Relaxed structures from a DFT study of interstitial H in amorphous In-Zn oxide (In:Zn = 5:1)

They can include metastable forms and reference structures, such as a clean host or a free molecule. Learned potentials proposed many of the starting structures, and made any amorphous part.

A periodic cell (HIn60O102Zn12, charge +1), relaxed in HSE06:
175
Lattice="13.2524 0 0 0 13.2524 0 0 0 13.2524" pbc="T T T"
O 6.026 1.666 0.05
O 12.169 5.437 0.049
In 6.545 9.854 0.047
In 10.755 7 0.107
O 4.452 9.845 0.163
In 7.437 6.655 0.426
Zn 4.183 11.728 0.362
O 6.322 4.88 0.59
In 10.198 11.52 0.645
O 11.269 2.867 0.737
O 2.572 3.925 0.843
O 6.222 11.98 0.762
O 8.802 13.208 0.859
Zn 9.696 4.344 1.088
O 1.499 9.247 1.299
O 3.313 13.185 1.298
O 6.889 8.374 1.429
O 11.855 10.229 1.524
In 1.76 2.23 1.72
O 8.772 10.5 1.715
In 13.05 12 1.746
In 5.046 1.059 1.838
In 10.057 1.383 1.77
In 2.404 5.811 1.813
In 12.513 4.601 1.909
In 12.988 8.272 1.964
O 10.978 7.649 2.078
O 11.148 12.831 2.063
O 8.361 5.862 2.164
O 8.789 3.034 2.254
O 3.505 7.551 2.342
O 0.694 0.584 2.482
In 7.004 4.231 2.467
In 7.487 11.957 2.512
O 0.44 6.235 2.585
Zn 10.243 9.549 2.683
O 3.359 1.856 3.045
O 0.457 3.326 2.994
O 10.778 4.797 2.95
O 6.041 2.481 3.074
Zn 7.372 8.701 3.175
In 2.381 9.425 3.236
O 0.982 11.322 3.318
In 2.513 12.89 3.287
O 3.626 11.103 3.45
O 5.782 13.051 3.396
O 8.519 0.096 3.645
In 9.849 6.606 3.557
O 3.04 5.006 3.693
O 10.968 1.708 3.758
O 5.767 4.965 4.012
O 0.206 8.838 4.008
O 9.138 8.504 4.079
O 6.871 10.472 4.064
In 13.04 1.458 4.189
In 4.339 3.344 4.174
In 9.791 3.412 4.232
In 4.39 6.936 4.158
O 10.836 10.657 4.253
In 10.379 12.797 4.308
Zn 1.208 4.559 4.377
O 6.383 7.626 4.537
In 6.913 1.145 4.669
In 5.189 11.454 4.742
In 12.872 10.812 4.842
O 8.84 5.427 5.044
O 3.018 8.428 4.983
O 1.785 0.652 5.09
O 12.315 12.949 5.23
O 11.223 7.154 5.288
O 8.333 2.473 5.414
In 0.055 7.45 5.51
O 0.309 2.959 5.609
In 6.86 5.773 5.631
Zn 6.926 9.151 5.659
O 5.136 1.815 5.757
In 10.332 9.172 5.795
O 1.154 5.787 5.868
O 10.703 3.913 6.11
O 3.363 3.778 6.205
O 4.792 6.272 6.242
O 1.231 10.551 6.217
O 6.45 12.685 6.156
O 3.759 11.792 6.29
O 9.676 12.791 6.315
In 2.017 2.267 6.572
In 1.775 12.497 6.615
In 10.071 5.841 6.736
O 5.317 9.534 6.729
O 8.502 9.75 6.749
In 3.165 9.61 6.753
O 11.723 10.519 6.78
In 2.894 5.903 6.964
In 8.094 11.817 7.046
In 9.149 2.796 7.281
In 5.069 3.251 7.289
In 12.294 3.291 7.26
O 6.804 4.24 7.268
O 7.497 6.954 7.301
In 4.807 0.075 7.362
In 11.448 12.829 7.361
O 0.112 8.14 7.485
O 2.723 0.751 7.807
O 10.437 7.638 7.756
In 5.462 7.712 7.802
O 11.104 1.716 7.887
O 3.279 7.765 7.953
O 0.187 12.683 8.004
In 0.08 10.181 8.107
O 12.459 5.1 8.305
O 0.79 2.738 8.351
O 9.356 4.657 8.418
In 8.615 8.369 8.479
O 5.256 1.782 8.712
O 2.121 10.089 8.714
O 8.544 1.61 8.786
O 2.9 4.884 8.788
In 12.243 7.109 8.858
In 7.351 5.333 9.013
O 7.583 11.891 9.003
O 6.713 8.822 9.249
O 4.556 12.25 9.209
In 0.974 0.941 9.424
In 0.956 4.646 9.362
O 5.536 6.274 9.38
O 10.815 12.498 9.387
Zn 7.014 2.174 9.68
In 6.044 10.742 9.799
In 2.467 8.228 9.863
In 10.296 1.356 9.977
O 0.866 6.793 10.019
O 9.449 9.532 10.034
O 8.599 6.667 10.077
O 12.575 10.067 10.069
H 6.729 13.232 10.127
Zn 4.05 5.435 10.318
O 4.399 9.632 10.298
In 4.248 0.718 10.4
In 2.877 11.096 10.463
In 9.14 11.609 10.462
O 1.214 12.448 10.542
O 7.165 3.835 10.626
O 2.517 1.746 10.664
In 9.947 5.169 10.676
Zn 5.433 7.893 10.726
O 6.343 0.58 10.8
O 12.406 1.069 10.789
O 11.421 6.795 10.77
O 10.742 3.289 10.9
In 12.407 12.102 10.888
O 3.676 7.16 11.238
Zn 8.377 8.257 11.226
O 9.039 0.266 11.336
In 11.176 9.133 11.284
O 0.611 4.202 11.373
O 4.23 3.891 11.454
O 1.971 9.463 11.608
O 7.248 11.05 11.636
O 3.556 12.548 11.88
In 0.262 6.438 12.018
O 10.785 11.214 11.956
In 2.383 3.29 12.117
O 6.728 7.949 12.139
In 12.354 2.732 12.162
In 6.035 3.539 12.347
Zn 1.715 0.012 12.403
In 7.341 0.002 12.627
O 9.67 8.543 12.635
O 9.275 5.542 12.82
O 12.602 8.278 12.793
Zn 0.562 9.939 12.859
O 1.016 1.826 13.009
O 0.304 11.897 12.983
In 3.093 8.354 13.122
O 1.908 6.66 13.239

A periodic cell (HIn60O102Zn12, charge -1), relaxed in r2SCAN:
175
Lattice="13.2524 0 0 0 13.2524 0 0 0 13.2524" pbc="T T T"
O 12.184 5.439 0.015
O 4.57 9.877 0.03
O 4.25 2.354 0.121
In 10.776 6.978 0.062
In 6.686 9.681 0.159
In 7.485 6.462 0.331
Zn 4.321 11.745 0.36
O 6.393 4.694 0.514
In 10.188 11.459 0.602
O 11.337 2.833 0.699
O 6.024 12.909 0.716
O 8.872 13.186 0.709
O 1.688 4.121 0.902
Zn 9.78 4.311 1.074
O 1.525 9.268 1.275
O 3.122 12.939 1.36
O 6.942 8.089 1.458
O 11.84 10.21 1.491
O 8.706 10.461 1.635
In 4.814 1.084 1.724
In 10.104 1.338 1.691
H 6.134 10.655 1.69
In 13.053 11.99 1.735
In 1.668 2.198 1.759
In 12.68 4.56 1.833
In 2.328 5.914 1.854
In 12.95 8.313 1.901
O 10.927 7.67 2.032
O 8.433 5.701 2.109
O 11.118 12.763 2.07
O 8.823 2.954 2.185
In 7.019 4.117 2.429
O 3.51 7.608 2.398
In 7.262 11.957 2.415
O 0.635 0.545 2.533
O 0.384 6.335 2.615
Zn 10.164 9.521 2.651
O 10.873 4.742 2.882
O 5.991 2.383 2.986
O 3.249 1.839 3.079
O 0.381 3.255 3.142
Zn 7.353 8.706 3.151
In 2.324 9.344 3.282
O 0.969 11.279 3.298
In 2.52 12.792 3.372
In 9.886 6.543 3.495
O 5.572 12.98 3.501
O 8.405 0.013 3.553
O 10.924 1.629 3.739
O 3.029 4.991 3.665
O 3.554 10.941 3.762
O 5.782 4.889 3.982
O 0.167 8.861 3.962
O 9.124 8.427 4.07
In 13 1.416 4.236
In 4.341 3.286 4.185
In 9.819 3.378 4.173
In 4.397 6.86 4.163
O 6.961 10.431 4.165
O 10.801 10.609 4.214
In 10.296 12.749 4.241
Zn 1.221 4.436 4.44
O 6.39 7.553 4.494
In 6.835 1.081 4.63
In 12.851 10.818 4.823
In 5.232 11.354 4.902
O 8.877 5.384 5.006
O 1.794 0.575 5.144
O 2.794 8.168 5.085
O 11.288 7.099 5.235
O 12.271 12.904 5.214
O 8.291 2.454 5.312
In 0.163 7.424 5.418
In 6.891 5.714 5.6
Zn 7.04 9.031 5.629
O 0.298 2.874 5.682
O 5.14 1.854 5.81
In 10.381 9.094 5.759
O 1.082 5.674 5.898
O 10.707 3.863 6.089
O 3.34 3.78 6.153
O 4.824 6.223 6.247
O 1.243 10.535 6.167
O 6.462 12.699 6.223
O 9.67 12.805 6.267
O 5.305 9.488 6.531
O 3.825 11.761 6.51
In 2.046 2.226 6.586
In 10.138 5.825 6.69
In 3.138 9.575 6.709
O 8.562 9.688 6.728
In 1.85 12.452 6.707
O 11.721 10.499 6.755
In 2.868 5.967 6.887
In 8.124 11.747 6.973
In 9.034 2.832 7.212
O 6.848 4.206 7.241
O 7.525 6.968 7.239
In 12.289 3.28 7.306
In 11.478 12.824 7.304
In 5.02 3.315 7.373
O 0.195 8.128 7.434
In 4.878 0.129 7.503
O 10.504 7.634 7.718
O 11.104 1.679 7.841
In 5.495 7.753 7.753
O 2.77 0.758 7.872
O 3.309 7.785 7.952
O 0.216 12.636 8.033
In 0.094 10.19 8.072
O 0.815 2.717 8.368
O 9.389 4.672 8.388
O 12.505 5.066 8.369
In 8.661 8.349 8.464
O 2.986 4.868 8.67
O 2.148 10.165 8.682
O 8.549 1.654 8.772
O 5.324 1.841 8.8
In 12.33 7.095 8.828
In 7.352 5.333 9.009
O 7.713 11.786 8.954
O 6.75 8.88 9.204
O 5.564 6.359 9.335
O 10.901 12.477 9.339
In 1.072 4.584 9.385
O 4.717 12.409 9.417
In 1.099 0.963 9.482
Zn 7.104 2.155 9.821
In 2.462 8.326 9.839
In 10.366 1.378 9.888
In 6.137 10.827 9.869
O 8.643 6.693 10.031
O 0.949 6.779 10.005
O 9.502 9.507 10.027
O 12.649 10.045 10.052
Zn 4.002 5.619 10.2
O 4.45 9.706 10.192
In 2.977 11.191 10.444
In 9.251 11.598 10.378
O 2.603 1.888 10.639
O 7.111 3.954 10.601
In 9.996 5.158 10.6
O 1.3 12.475 10.59
In 4.376 0.872 10.666
O 12.449 1.065 10.749
O 11.459 6.816 10.739
Zn 5.486 7.985 10.679
O 10.808 3.284 10.851
In 12.49 12.109 10.868
O 9.051 0.283 11.171
O 3.719 7.311 11.195
Zn 8.444 8.234 11.22
In 11.244 9.11 11.26
O 0.669 4.184 11.385
O 6.238 1.446 11.471
O 4.04 4.297 11.486
O 2.012 9.56 11.583
O 7.262 11.119 11.77
O 10.828 11.212 11.904
O 3.609 12.572 11.95
In 0.35 6.37 12.017
In 12.443 2.722 12.131
O 6.785 7.92 12.109
In 5.756 3.48 12.233
In 2.495 3.237 12.311
In 7.434 13.237 12.45
O 9.712 8.572 12.632
Zn 1.811 13.18 12.591
O 9.327 5.5 12.749
O 12.663 8.262 12.775
Zn 0.591 9.942 12.835
O 1.038 1.714 13.025
O 0.285 11.879 12.963
In 3.142 8.432 13.074
O 1.995 6.725 13.225

A periodic cell (HIn60O102Zn12, charge -1), relaxed in HSE06:
175
Lattice="13.2524 0 0 0 13.2524 0 0 0 13.2524" pbc="T T T"
O 12.191 5.472 0.037
In 10.776 7.002 0.056
O 4.582 9.796 0.078
In 6.702 9.664 0.154
In 7.499 6.454 0.315
O 6.446 4.656 0.447
Zn 4.304 11.642 0.473
O 9.014 0.029 0.61
In 10.217 11.506 0.597
O 11.374 2.864 0.693
O 6.075 12.871 0.698
O 1.834 4.103 0.894
Zn 9.792 4.325 1.062
O 1.509 9.268 1.305
O 7.066 8.105 1.439
O 11.836 10.216 1.5
O 3.206 12.88 1.478
O 8.729 10.537 1.63
In 4.824 1.044 1.67
In 10.172 1.369 1.69
H 6.118 10.604 1.707
In 1.628 2.214 1.757
In 13.051 11.982 1.769
In 12.656 4.596 1.852
In 2.342 5.92 1.853
In 12.949 8.319 1.938
O 10.937 7.67 2.027
O 8.451 5.695 2.085
O 11.142 12.777 2.094
O 8.874 2.961 2.19
In 7.058 4.106 2.374
O 3.499 7.605 2.42
In 7.23 11.904 2.46
O 0.65 0.55 2.555
O 0.401 6.332 2.591
Zn 10.161 9.547 2.643
O 6.016 2.375 2.808
O 10.875 4.769 2.906
O 3.273 1.9 2.97
O 0.375 3.288 3.129
Zn 7.331 8.709 3.168
In 2.328 9.365 3.301
O 0.962 11.285 3.32
In 2.513 12.802 3.41
In 9.879 6.565 3.488
O 5.603 12.966 3.506
O 8.415 13.235 3.529
O 10.955 1.644 3.742
O 3.051 5.006 3.673
O 5.842 4.884 3.926
O 3.521 10.968 3.887
O 0.178 8.853 3.99
In 4.371 3.326 4.061
O 9.129 8.445 4.057
In 9.846 3.388 4.169
In 4.361 6.9 4.192
O 6.912 10.443 4.198
O 10.817 10.619 4.217
In 10.304 12.751 4.237
In 13.017 1.424 4.252
Zn 1.238 4.459 4.438
In 6.864 1.115 4.524
O 6.358 7.576 4.485
In 12.855 10.812 4.845
O 8.892 5.423 5.01
In 5.219 11.416 4.969
O 2.817 8.226 5.076
O 1.836 0.599 5.157
O 11.29 7.13 5.245
O 12.281 12.912 5.211
O 8.325 2.447 5.272
O 5.209 1.992 5.502
In 0.152 7.444 5.47
In 6.895 5.758 5.552
O 0.333 2.877 5.687
Zn 7 9.047 5.658
In 10.359 9.123 5.755
O 1.131 5.717 5.88
O 10.704 3.866 6.092
O 3.384 3.769 6.232
O 4.817 6.226 6.222
O 1.248 10.548 6.191
O 6.392 12.74 6.3
O 9.678 12.748 6.256
In 2.071 2.253 6.633
O 5.289 9.483 6.578
O 3.822 11.741 6.634
In 10.162 5.839 6.676
In 3.13 9.569 6.728
O 8.549 9.719 6.729
O 11.736 10.486 6.743
In 1.851 12.463 6.701
In 2.899 5.899 6.929
In 8.085 11.783 6.974
In 8.981 2.914 7.179
In 5.186 3.196 7.167
O 6.926 4.235 7.172
O 7.472 7.012 7.218
In 12.291 3.265 7.292
In 11.486 12.828 7.289
O 0.162 8.138 7.466
O 10.467 7.642 7.71
O 11.164 1.655 7.838
In 5.468 7.747 7.769
In 4.854 13.245 7.754
O 2.758 0.749 7.88
O 3.291 7.773 7.944
O 0.222 12.622 8.023
In 0.09 10.203 8.081
O 12.466 5.084 8.321
O 0.807 2.721 8.393
O 9.386 4.713 8.365
In 8.629 8.358 8.447
O 5.418 1.807 8.626
O 8.594 1.694 8.715
O 2.129 10.134 8.717
O 2.849 4.95 8.754
In 12.28 7.11 8.833
In 7.334 5.339 8.976
O 7.659 11.758 8.951
O 6.736 8.863 9.24
O 5.539 6.332 9.32
O 10.897 12.471 9.308
In 0.967 4.612 9.402
In 1.137 0.954 9.479
Zn 7.08 2.079 9.738
O 4.706 12.442 9.686
In 10.371 1.388 9.849
In 2.423 8.295 9.825
O 8.61 6.679 10.012
O 0.871 6.807 10.039
O 9.481 9.508 10.006
O 12.607 10.056 10.041
In 6.137 10.799 9.951
Zn 3.978 5.593 10.212
O 4.438 9.707 10.219
In 9.25 11.593 10.326
O 7.095 3.914 10.505
In 2.944 11.156 10.486
In 9.977 5.167 10.581
O 1.263 12.461 10.586
O 12.442 1.062 10.749
O 2.633 1.814 10.684
O 11.407 6.823 10.721
Zn 5.462 7.957 10.684
O 10.8 3.296 10.831
In 12.45 12.111 10.833
O 9.033 0.265 11.08
In 4.354 0.804 11.154
O 3.681 7.308 11.177
Zn 8.421 8.22 11.196
In 11.213 9.124 11.251
O 6.325 1.417 11.443
O 0.648 4.179 11.399
O 4.055 4.327 11.563
O 1.976 9.532 11.593
O 7.272 11.095 11.8
O 10.807 11.219 11.889
In 0.34 6.398 12.042
In 12.424 2.72 12.108
In 5.808 3.479 12.143
O 6.77 7.893 12.114
O 3.46 12.43 12.112
In 2.487 3.236 12.28
In 7.506 13.226 12.457
O 9.695 8.561 12.603
Zn 1.671 13.172 12.55
O 9.342 5.515 12.736
O 12.631 8.269 12.765
Zn 0.565 9.937 12.859
O 1.016 1.728 13.033
In 3.121 8.422 13.045
O 0.221 11.87 12.991
O 4.294 2.107 13.106
O 1.981 6.736 13.237

A periodic cell (HIn60O102Zn12, charge -1), relaxed in r2SCAN:
175
Lattice="13.2524 0 0 0 13.2524 0 0 0 13.2524" pbc="T T T"
In 10.83 6.928 0.043
O 4.296 2.338 0.137
In 6.902 9.654 0.195
O 4.789 9.881 0.185
In 7.497 6.469 0.321
Zn 4.279 11.709 0.314
O 6.383 4.717 0.509
In 9.877 11.451 0.506
O 11.329 2.822 0.71
O 6 12.681 0.72
O 8.644 0.024 0.877
O 1.715 4.109 0.88
Zn 9.769 4.304 1.105
O 3.054 12.962 1.248
O 1.563 9.254 1.288
O 6.858 8.068 1.499
O 11.721 10.155 1.49
In 4.796 1.045 1.709
In 10.065 1.351 1.695
In 1.62 2.2 1.743
In 12.876 11.96 1.676
In 12.664 4.568 1.846
In 2.339 5.914 1.815
O 8.494 10.46 1.792
In 12.949 8.329 1.894
O 10.956 7.603 2.014
O 10.952 12.708 1.995
O 8.42 5.724 2.099
O 8.8 2.979 2.238
O 3.544 7.617 2.339
In 6.999 4.149 2.425
In 7.309 12.134 2.422
O 0.507 0.553 2.469
O 0.397 6.335 2.575
Zn 10.175 9.539 2.621
O 10.866 4.735 2.905
O 3.213 1.816 3.046
O 5.948 2.434 2.991
O 0.388 3.27 3.15
Zn 7.324 8.689 3.188
O 0.849 11.279 3.237
In 2.326 9.366 3.285
In 2.359 12.813 3.254
O 5.587 13.087 3.4
In 9.867 6.549 3.483
O 3.031 5.028 3.631
O 3.503 11.053 3.587
O 8.381 0.09 3.694
O 10.889 1.623 3.739
O 5.76 4.956 3.963
O 9.12 8.466 3.973
O 0.184 8.842 3.983
O 6.748 10.461 4.045
In 4.439 6.884 4.12
In 12.95 1.425 4.231
In 4.29 3.318 4.166
In 9.805 3.389 4.22
O 10.774 10.651 4.207
In 10.252 12.768 4.306
Zn 1.217 4.49 4.412
O 6.379 7.63 4.633
In 6.802 1.195 4.668
In 12.823 10.818 4.825
In 5.13 11.533 4.769
O 8.842 5.375 4.975
O 3.007 8.306 5.043
O 1.703 0.582 5.078
O 11.169 7.138 5.245
O 12.223 12.91 5.25
O 8.285 2.495 5.4
In 13.247 7.435 5.462
In 6.869 5.672 5.63
Zn 6.927 9.228 5.648
O 0.186 2.896 5.684
In 10.302 9.146 5.7
O 5.053 1.984 5.825
O 1.067 5.754 5.836
O 3.2 3.837 6.087
O 10.682 3.878 6.138
O 6.394 12.821 6.115
O 1.229 10.524 6.157
O 4.802 6.199 6.256
O 9.608 12.768 6.345
O 3.78 11.775 6.403
In 1.954 2.249 6.512
In 10.002 5.806 6.733
O 8.535 9.666 6.698
In 1.788 12.463 6.651
In 3.148 9.597 6.751
O 11.71 10.46 6.751
In 2.82 6.009 6.87
O 5.36 9.589 6.886
In 8.009 11.844 7.171
In 4.787 0.299 7.34
In 9.083 2.684 7.297
O 6.717 4.219 7.294
O 7.63 6.852 7.278
In 12.254 3.29 7.37
In 11.43 12.767 7.351
In 4.816 3.491 7.483
O 0.206 8.108 7.455
In 5.531 7.646 7.748
O 2.701 0.793 7.77
O 10.557 7.525 7.794
O 11.046 1.674 7.897
O 3.32 7.765 7.958
O 0.189 12.607 8.037
In 0.089 10.17 8.08
O 0.814 2.702 8.366
O 9.37 4.544 8.438
O 12.625 5.046 8.413
In 8.737 8.34 8.438
O 3.143 4.824 8.635
O 2.147 10.137 8.68
O 8.472 1.458 8.84
O 5.288 1.9 8.78
In 12.386 7.052 8.873
In 5.954 10.771 8.89
In 7.384 5.315 9.024
O 6.854 8.86 9.197
O 4.548 12.444 9.167
In 1.198 4.534 9.393
O 5.625 6.381 9.386
O 10.857 12.429 9.384
In 1.117 0.947 9.481
H 7.287 12.941 9.638
Zn 7.055 2.243 9.788
In 2.554 8.337 9.884
In 10.375 1.331 9.976
O 8.709 6.665 10.033
O 1.068 6.75 10.014
O 9.556 9.521 10.018
O 4.527 9.758 10.016
O 12.716 10.024 10.083
O 7.176 12.175 10.227
Zn 4.091 5.672 10.282
In 3.039 11.215 10.38
In 4.421 0.836 10.571
O 2.647 1.882 10.599
O 7.133 3.966 10.64
In 10.026 5.132 10.632
In 9.281 11.555 10.557
O 1.338 12.465 10.594
O 12.484 1.046 10.746
Zn 5.59 8.145 10.67
O 11.527 6.787 10.792
O 10.848 3.267 10.855
In 12.534 12.098 10.911
O 3.872 7.387 11.247
Zn 8.521 8.222 11.19
In 11.309 9.111 11.309
O 9.286 0.281 11.426
O 0.726 4.163 11.376
O 6.248 1.442 11.471
O 4.058 4.276 11.48
O 2.202 9.591 11.643
O 3.69 12.563 11.887
In 0.421 6.346 12.022
O 10.94 11.173 11.976
In 12.471 2.716 12.141
O 6.876 7.935 12.112
In 2.527 3.194 12.303
In 5.773 3.459 12.253
O 8.073 11.051 12.409
In 7.419 13.171 12.399
O 9.754 8.531 12.649
Zn 1.87 13.143 12.63
O 9.349 5.47 12.765
O 12.747 8.255 12.786
Zn 0.71 9.918 12.819
O 1.054 1.701 12.999
O 0.341 11.838 12.976
O 12.238 5.391 13.241
O 2.091 6.731 13.184
In 3.297 8.428 13.174

A periodic cell (HIn60O102Zn12, charge -1), relaxed in HSE06:
175
Lattice="13.2524 0 0 0 13.2524 0 0 0 13.2524" pbc="T T T"
O 12.267 5.398 0.005
In 10.863 6.936 0.028
O 4.325 2.337 0.132
In 6.905 9.654 0.176
O 4.793 9.87 0.186
In 7.513 6.471 0.333
Zn 4.294 11.714 0.303
O 6.425 4.705 0.494
In 9.845 11.528 0.476
O 11.32 2.831 0.702
O 6.005 12.697 0.706
O 8.627 0.085 0.868
O 1.781 4.109 0.884
Zn 9.763 4.316 1.124
O 3.063 12.97 1.247
O 1.567 9.236 1.311
O 6.924 8.095 1.486
O 11.768 10.135 1.517
In 4.789 1.054 1.705
In 10.073 1.374 1.697
In 12.867 11.957 1.672
In 1.607 2.226 1.756
In 2.359 5.917 1.818
O 8.508 10.524 1.78
In 12.648 4.602 1.869
In 12.957 8.329 1.935
O 10.958 12.73 1.917
O 10.983 7.571 2.004
O 8.412 5.722 2.114
O 8.805 2.988 2.268
In 6.995 4.15 2.422
O 3.554 7.598 2.365
In 7.322 12.177 2.396
O 0.503 0.571 2.472
O 0.421 6.331 2.57
Zn 10.182 9.574 2.585
O 10.86 4.745 2.929
O 3.21 1.827 3.036
O 5.948 2.439 2.987
O 0.372 3.295 3.145
Zn 7.313 8.705 3.199
O 0.828 11.298 3.24
In 2.335 12.825 3.234
In 2.343 9.378 3.286
O 5.614 13.098 3.374
In 9.861 6.563 3.481
O 3.043 5.018 3.634
O 3.487 11.089 3.565
O 8.388 0.087 3.703
O 10.89 1.622 3.737
O 9.14 8.488 3.923
O 5.772 4.947 3.971
O 0.198 8.84 4.017
In 4.434 6.9 4.142
O 6.725 10.458 4.065
In 12.947 1.427 4.231
In 4.295 3.32 4.155
In 9.806 3.392 4.232
O 10.78 10.691 4.192
In 10.244 12.786 4.338
Zn 1.224 4.53 4.397
O 6.381 7.626 4.629
In 6.809 1.204 4.663
In 5.119 11.559 4.73
In 12.825 10.828 4.83
O 8.843 5.392 4.987
O 3.057 8.38 5.026
O 1.698 0.573 5.075
O 11.15 7.185 5.263
O 12.209 12.924 5.256
O 8.31 2.475 5.42
In 13.216 7.464 5.516
In 6.861 5.689 5.627
In 10.282 9.186 5.649
O 0.193 2.886 5.683
Zn 6.888 9.232 5.668
O 5.058 1.981 5.794
O 1.093 5.809 5.816
O 3.202 3.812 6.109
O 10.696 3.884 6.14
O 6.38 12.833 6.089
O 4.776 6.222 6.239
O 1.225 10.526 6.175
O 3.783 11.761 6.381
O 9.609 12.728 6.368
In 1.949 2.235 6.51
In 1.792 12.456 6.638
In 9.988 5.793 6.737
O 8.543 9.634 6.686
O 11.718 10.442 6.728
In 3.153 9.596 6.764
In 2.822 5.977 6.897
O 5.348 9.558 6.928
In 7.98 11.828 7.157
In 4.787 0.262 7.334
In 9.114 2.675 7.306
O 6.676 4.251 7.283
O 7.597 6.856 7.285
In 12.266 3.277 7.362
In 4.832 3.437 7.443
In 11.43 12.764 7.362
O 0.165 8.107 7.501
O 2.707 0.779 7.747
O 10.54 7.447 7.847
In 5.514 7.628 7.763
O 11.057 1.675 7.9
O 3.297 7.751 7.957
O 0.191 12.606 8.018
In 0.08 10.168 8.084
O 0.815 2.677 8.368
O 9.341 4.53 8.419
O 12.657 5.024 8.397
In 8.736 8.327 8.428
O 5.282 1.871 8.75
O 3.105 4.82 8.652
O 2.137 10.116 8.688
O 8.495 1.48 8.854
In 12.371 7.01 8.897
In 5.968 10.751 8.899
In 7.37 5.306 9.018
O 6.868 8.845 9.211
O 4.545 12.43 9.164
In 1.186 4.509 9.411
O 5.616 6.372 9.388
O 10.857 12.438 9.391
In 1.12 0.933 9.482
H 7.298 12.91 9.629
Zn 7.042 2.23 9.776
In 2.538 8.323 9.879
In 10.376 1.328 9.987
O 8.694 6.627 10.038
O 1.052 6.743 10.039
O 9.556 9.518 10.009
O 4.532 9.76 10.018
O 12.687 10.052 10.078
O 7.19 12.158 10.228
Zn 4.079 5.66 10.283
In 3.033 11.199 10.376
In 4.417 0.81 10.557
O 2.649 1.849 10.613
O 7.105 3.955 10.623
In 9.285 11.546 10.551
O 1.327 12.454 10.579
In 10.012 5.125 10.651
Zn 5.59 8.132 10.671
O 12.482 1.044 10.761
O 11.511 6.756 10.799
O 10.841 3.267 10.863
In 12.53 12.101 10.921
O 3.858 7.39 11.233
Zn 8.526 8.197 11.176
In 11.306 9.122 11.307
O 9.282 0.263 11.423
O 0.731 4.147 11.386
O 6.23 1.428 11.453
O 4.054 4.268 11.487
O 2.194 9.583 11.639
O 3.678 12.545 11.873
In 0.445 6.344 12.042
O 10.934 11.179 11.985
In 12.47 2.716 12.145
O 6.883 7.929 12.12
In 5.771 3.462 12.244
In 2.542 3.176 12.313
O 8.062 11.066 12.414
In 7.413 13.183 12.384
O 9.771 8.513 12.623
Zn 1.87 13.146 12.636
O 9.365 5.488 12.786
O 12.747 8.25 12.764
Zn 0.709 9.906 12.841
O 1.058 1.715 13.015
O 0.344 11.833 12.983
In 3.297 8.436 13.144
O 2.108 6.744 13.196
